Relaxed surfaces of PtCdO4H2 (P21/c)

Miller indices refer to the conventional cell with roughly a = 6.6 Å, b = 4.5 Å, c = 6.2 Å, beta = 122.1°. A slab's termination, or an adsorbate's site, needn't be the most stable one. Unless it was free, the lattice is the bulk crystal's, which may come from another functional.

A (001) slab (4 Cd, 8 H, 16 O and 4 Pt atoms), relaxed in r2SCAN+rVV10:
32
Lattice="4.4264 0 0 0 6.6641 0 0 0 23.5693" pbc="T T F"
O 1.136 1.386 7.211
O 1.055 4.299 7.244
H 2.052 1.381 7.607
H 1.942 4.311 7.697
Cd 0.066 6.131 7.859
Pt 0.055 2.785 8.115
O 3.361 1.204 8.522
O 3.233 4.257 8.735
O 1.04 2.807 9.827
O 1.141 5.762 9.833
Cd 2.33 0.888 10.409
H 0.293 5.718 10.415
Pt 2.259 4.264 10.511
H 4.196 2.773 10.681
O 3.347 2.717 11.223
O 3.49 5.694 11.255
O 1.134 0.578 12.346
O 1.277 4.265 12.315
H 1.983 0.522 12.888
Pt 0.046 5.695 13.058
Cd 0.116 2.407 13.16
H 2.506 4.241 13.155
O 3.253 0.488 13.742
O 3.354 4.197 13.736
O 1.02 5.702 14.834
O 1.147 2.091 15.047
Pt 2.268 0.51 15.455
Cd 2.279 3.828 15.711
H 4.155 5.648 15.872
H 4.265 1.914 15.962
O 3.268 5.66 16.325
O 3.349 1.909 16.358
